Relaxed surfaces of Co4GeP3 (P21/m)

Miller indices refer to the conventional cell with roughly a = 7.5 Å, b = 3.3 Å, c = 15.1 Å, beta = 95.8°. A slab's termination, or an adsorbate's site, needn't be the most stable one. Unless it was free, the lattice is the bulk crystal's, which may come from another functional.

A (11-2) slab (48 Co, 12 Ge and 36 P atoms), relaxed in RPBE:
96
Lattice="8.3537 0 0 -4.1214 16.1967 0 0 0 21.7138" pbc="T T F"
Ge 1.142 4.436 6.924
Ge 6.349 0.334 7.02
P 3.317 1.894 7.137
P 4.454 13.938 7.145
P 6.437 5.982 7.153
P 4.27 8.46 7.168
P 1.286 9.901 7.162
P -0.927 12.463 7.2
Co 5.304 2.386 7.905
Co 1.327 2.29 8.039
Co -1.008 4.128 8.042
Co 0.143 6.454 7.953
Co -1.928 14.361 8.047
Co 2.424 14.355 8.031
Co 4.219 0.017 8.132
Co 4.358 6.41 8.088
Co 3.336 10.341 8.08
Co -0.833 10.387 8.088
Co 3.222 3.971 8.227
Co -2.02 7.994 8.232
Co 1.195 11.887 8.201
Co -3.989 15.962 8.218
Co 2.251 8.084 8.258
Co -2.947 12.077 8.311
P 2.154 0.308 8.789
Ge 7.51 1.896 8.789
P 5.289 4.409 8.819
P 2.252 5.915 8.752
P 0.089 8.456 8.832
P 5.449 9.946 8.826
P 3.254 12.45 8.802
Ge 0.273 13.988 8.846
Ge 5.121 1.258 9.943
P 2.148 2.912 9.936
Ge -0.141 5.279 9.912
P 3.267 14.996 9.921
P 5.284 6.959 9.974
P 3.011 9.344 9.98
P 0.113 10.97 9.957
P -2.141 13.396 10.006
Co 4.138 3.325 10.721
Co -1 7.37 10.687
Co 2.886 0.938 10.835
Co 3.227 7.328 10.847
Co 2.16 11.247 10.801
Co -1.985 11.298 10.807
Co -3.098 15.277 10.801
Co 1.267 15.256 10.826
Co 0.18 3.171 10.879
Co 2.043 5.029 10.913
Co 6.031 5.05 10.888
Co 0.929 9.007 10.907
Co 5.138 9.058 10.913
Co 4.071 12.977 10.867
Co 7.281 0.784 10.992
Co -0.056 12.936 11.026
P 1.086 6.91 11.708
P 4.287 10.962 11.734
P 2.014 13.347 11.74
P 0.918 1.198 11.778
Ge 6.299 2.851 11.771
P 4.031 5.31 11.793
P -1.169 9.336 11.757
Ge -0.914 15.027 11.802
Ge 3.91 2.213 12.925
P 0.912 3.801 12.925
Ge -1.328 6.317 12.868
P 4.044 7.855 12.912
P 1.849 10.36 12.888
P -1.144 11.849 12.882
P 2.009 15.897 12.895
P -3.307 14.391 12.962
Co 1.891 8.229 13.403
Co 8.197 0.138 13.486
Co 2.933 4.343 13.496
Co 6.103 8.419 13.513
Co 5.048 12.222 13.456
Co 0.964 12.312 13.482
Co 7.201 4.093 13.582
Co -0.222 9.918 13.626
Co 3.962 9.965 13.634
Co 2.94 13.895 13.626
Co 1.739 1.819 13.675
Co 0.873 5.945 13.667
Co 4.874 5.951 13.683
Co -0.047 16.178 13.672
Co 6.116 1.723 13.809
Co -1.199 13.852 13.761
P -0.129 7.843 14.514
P 3.028 11.846 14.546
P -0.252 2.215 14.577
P 2.844 6.368 14.569
P -2.342 10.405 14.552
P 0.861 14.323 14.561
Ge 5.07 3.775 14.694
Ge -2.198 15.87 14.79

A (11-2) slab with H added as an adsorbate (48 Co, 12 Ge, 1 H and 36 P atoms), relaxed in RPBE with the first 56 atoms held:
97
Lattice="8.3537 0 0 -4.1214 16.1967 0 0 0 21.7138" pbc="T T F"
Ge 1.142 4.436 5.674
Ge 6.349 0.334 5.77
P 3.317 1.894 5.887
P 6.437 5.982 5.903
P 4.27 8.46 5.918
P 1.286 9.901 5.912
P -0.927 12.463 5.95
P 4.454 13.938 5.895
Co 5.304 2.386 6.655
Co 0.143 6.454 6.703
Co 1.327 2.29 6.789
Co -1.008 4.128 6.792
Co 4.358 6.41 6.838
Co 3.336 10.341 6.83
Co -0.833 10.387 6.838
Co -1.928 14.361 6.797
Co 2.424 14.355 6.781
Co 4.219 0.017 6.882
Co 3.222 3.971 6.977
Co -2.02 7.994 6.982
Co 2.251 8.084 7.008
Co 1.195 11.887 6.951
Co -3.989 15.962 6.968
Co -2.947 12.077 7.061
P 2.154 0.308 7.539
Ge 7.51 1.896 7.539
P 2.252 5.915 7.502
P 5.289 4.409 7.569
P 0.089 8.456 7.582
P 5.449 9.946 7.576
P 3.254 12.45 7.552
Ge 0.273 13.988 7.596
Ge 5.121 1.258 8.693
P 2.148 2.912 8.686
Ge -0.141 5.279 8.662
P 5.284 6.959 8.724
P 3.011 9.344 8.73
P 0.113 10.97 8.707
P 3.267 14.996 8.671
P -2.141 13.396 8.756
Co -1 7.37 9.437
Co 4.138 3.325 9.471
Co 2.886 0.938 9.585
Co 0.18 3.171 9.629
Co 6.031 5.05 9.638
Co 3.227 7.328 9.597
Co 2.16 11.247 9.551
Co -1.985 11.298 9.557
Co 4.071 12.977 9.617
Co -3.098 15.277 9.551
Co 1.267 15.256 9.576
Co 7.281 0.784 9.742
Co 2.043 5.029 9.663
Co 0.929 9.007 9.657
Co 5.138 9.058 9.663
Co -0.056 12.936 9.776
P 1.092 6.906 10.443
P 0.919 1.196 10.53
Ge 6.3 2.851 10.527
P 4.032 5.31 10.548
P -1.17 9.346 10.498
P 4.289 10.962 10.487
P 2.015 13.348 10.489
Ge -0.914 15.028 10.554
Ge -1.354 6.281 11.611
P 1.856 10.356 11.635
P -1.147 11.853 11.628
P 2.007 15.897 11.646
Ge 3.912 2.211 11.678
P 0.91 3.786 11.667
P 4.045 7.853 11.658
P -3.308 14.388 11.709
Co 8.196 0.135 12.237
Co 2.93 4.34 12.237
Co 1.901 8.221 12.16
Co 5.047 12.221 12.211
Co 0.968 12.308 12.23
Co 6.114 8.415 12.254
Co 1.742 1.813 12.428
Co 7.208 4.083 12.351
Co 0.872 5.939 12.394
Co -0.23 9.941 12.373
Co 3.97 9.96 12.387
Co 2.941 13.894 12.376
Co -0.047 16.176 12.425
Co 4.86 5.956 12.452
Co -1.197 13.851 12.513
Co 6.117 1.722 12.563
P -0.129 7.856 13.189
P -0.248 2.204 13.335
P 2.834 6.362 13.331
P -2.338 10.401 13.311
P 3.028 11.841 13.297
P 0.863 14.321 13.311
Ge 5.063 3.774 13.452
Ge -2.199 15.864 13.543
H -0.279 7.663 14.596

A (11-2) slab with H added as an adsorbate (48 Co, 12 Ge, 1 H and 36 P atoms), relaxed in RPBE with the first 56 atoms held:
97
Lattice="8.3537 0 0 -4.1214 16.1967 0 0 0 21.7138" pbc="T T F"
Ge 1.142 4.436 5.674
Ge 6.349 0.334 5.77
P 3.317 1.894 5.887
P 6.437 5.982 5.903
P 4.27 8.46 5.918
P 1.286 9.901 5.912
P -0.927 12.463 5.95
P 4.454 13.938 5.895
Co 5.304 2.386 6.655
Co 0.143 6.454 6.703
Co 1.327 2.29 6.789
Co -1.008 4.128 6.792
Co 4.358 6.41 6.838
Co 3.336 10.341 6.83
Co -0.833 10.387 6.838
Co -1.928 14.361 6.797
Co 2.424 14.355 6.781
Co 4.219 0.017 6.882
Co 3.222 3.971 6.977
Co -2.02 7.994 6.982
Co 2.251 8.084 7.008
Co 1.195 11.887 6.951
Co -3.989 15.962 6.968
Co -2.947 12.077 7.061
P 2.154 0.308 7.539
Ge 7.51 1.896 7.539
P 2.252 5.915 7.502
P 5.289 4.409 7.569
P 0.089 8.456 7.582
P 5.449 9.946 7.576
P 3.254 12.45 7.552
Ge 0.273 13.988 7.596
Ge 5.121 1.258 8.693
P 2.148 2.912 8.686
Ge -0.141 5.279 8.662
P 5.284 6.959 8.724
P 3.011 9.344 8.73
P 0.113 10.97 8.707
P 3.267 14.996 8.671
P -2.141 13.396 8.756
Co -1 7.37 9.437
Co 4.138 3.325 9.471
Co 2.886 0.938 9.585
Co 0.18 3.171 9.629
Co 6.031 5.05 9.638
Co 3.227 7.328 9.597
Co 2.16 11.247 9.551
Co -1.985 11.298 9.557
Co 4.071 12.977 9.617
Co -3.098 15.277 9.551
Co 1.267 15.256 9.576
Co 7.281 0.784 9.742
Co 2.043 5.029 9.663
Co 0.929 9.007 9.657
Co 5.138 9.058 9.663
Co -0.056 12.936 9.776
P 0.917 1.198 10.539
Ge 6.296 2.841 10.544
P 4.028 5.306 10.547
P 1.083 6.908 10.459
P -1.169 9.336 10.506
P 4.288 10.962 10.484
P 2.012 13.345 10.493
Ge -0.9 15.041 10.573
Ge 3.874 2.21 11.63
Ge -1.334 6.306 11.62
P 1.849 10.358 11.637
P -1.142 11.861 11.631
P 2.02 15.901 11.613
P 0.897 3.806 11.676
P 4.042 7.86 11.657
P -3.309 14.393 11.7
Co 8.195 0.136 12.244
Co 1.887 8.228 12.156
Co 5.053 12.23 12.207
Co 0.966 12.308 12.234
Co 2.924 4.343 12.26
Co 6.103 8.419 12.263
Co 1.711 1.834 12.447
Co 7.176 4.069 12.355
Co 0.867 5.942 12.42
Co 4.865 5.96 12.433
Co -0.225 9.92 12.376
Co 3.965 9.97 12.385
Co 2.939 13.895 12.38
Co -1.179 13.875 12.531
Co 4.135 0.002 12.553
Co 6.062 1.708 12.66
P 2.836 6.378 13.323
P -0.137 7.843 13.263
P -2.34 10.408 13.3
P 3.033 11.844 13.303
P 0.883 14.279 13.346
P -0.276 2.21 13.354
Ge 5.032 3.796 13.446
Ge -2.21 15.87 13.535
H 4.945 0.95 13.624

A (11-2) slab with H added as an adsorbate (48 Co, 12 Ge, 1 H and 36 P atoms), relaxed in RPBE with the first 56 atoms held:
97
Lattice="8.3537 0 0 -4.1214 16.1967 0 0 0 21.7138" pbc="T T F"
Ge 1.142 4.436 5.674
Ge 6.349 0.334 5.77
P 3.317 1.894 5.887
P 6.437 5.982 5.903
P 4.27 8.46 5.918
P 1.286 9.901 5.912
P -0.927 12.463 5.95
P 4.454 13.938 5.895
Co 5.304 2.386 6.655
Co 0.143 6.454 6.703
Co 1.327 2.29 6.789
Co -1.008 4.128 6.792
Co 4.358 6.41 6.838
Co 3.336 10.341 6.83
Co -0.833 10.387 6.838
Co -1.928 14.361 6.797
Co 2.424 14.355 6.781
Co 4.219 0.017 6.882
Co 3.222 3.971 6.977
Co -2.02 7.994 6.982
Co 2.251 8.084 7.008
Co 1.195 11.887 6.951
Co -3.989 15.962 6.968
Co -2.947 12.077 7.061
P 2.154 0.308 7.539
Ge 7.51 1.896 7.539
P 2.252 5.915 7.502
P 5.289 4.409 7.569
P 0.089 8.456 7.582
P 5.449 9.946 7.576
P 3.254 12.45 7.552
Ge 0.273 13.988 7.596
Ge 5.121 1.258 8.693
P 2.148 2.912 8.686
Ge -0.141 5.279 8.662
P 5.284 6.959 8.724
P 3.011 9.344 8.73
P 0.113 10.97 8.707
P 3.267 14.996 8.671
P -2.141 13.396 8.756
Co -1 7.37 9.437
Co 4.138 3.325 9.471
Co 2.886 0.938 9.585
Co 0.18 3.171 9.629
Co 6.031 5.05 9.638
Co 3.227 7.328 9.597
Co 2.16 11.247 9.551
Co -1.985 11.298 9.557
Co 4.071 12.977 9.617
Co -3.098 15.277 9.551
Co 1.267 15.256 9.576
Co 7.281 0.784 9.742
Co 2.043 5.029 9.663
Co 0.929 9.007 9.657
Co 5.138 9.058 9.663
Co -0.056 12.936 9.776
P 0.922 1.196 10.531
Ge 6.306 2.852 10.515
P 4.027 5.302 10.549
P 1.082 6.907 10.46
P -1.168 9.334 10.504
P 4.287 10.961 10.485
P 2.015 13.347 10.489
Ge -0.915 15.027 10.547
Ge -1.334 6.302 11.614
P 1.848 10.358 11.639
P -1.143 11.846 11.632
P 2.012 15.895 11.636
Ge 3.919 2.238 11.713
P 0.902 3.799 11.671
P 4.041 7.852 11.659
P -3.302 14.388 11.709
Co 8.204 0.132 12.231
Co 1.888 8.228 12.16
Co 5.049 12.219 12.209
Co 0.967 12.311 12.232
Co 2.917 4.357 12.253
Co 6.105 8.41 12.257
Co 1.74 1.823 12.433
Co 7.196 4.081 12.361
Co 0.864 5.946 12.422
Co 4.868 5.953 12.446
Co -0.224 9.914 12.375
Co 3.964 9.961 12.384
Co 2.944 13.894 12.374
Co -0.046 16.182 12.409
Co 6.124 1.716 12.534
Co -1.193 13.851 12.506
P -0.262 2.216 13.31
P 2.845 6.357 13.309
P -0.138 7.84 13.263
P -2.341 10.399 13.3
P 3.03 11.844 13.295
P 0.863 14.329 13.306
Ge 5.078 3.799 13.494
Ge -2.188 15.869 13.534
H 4.774 3.479 14.988
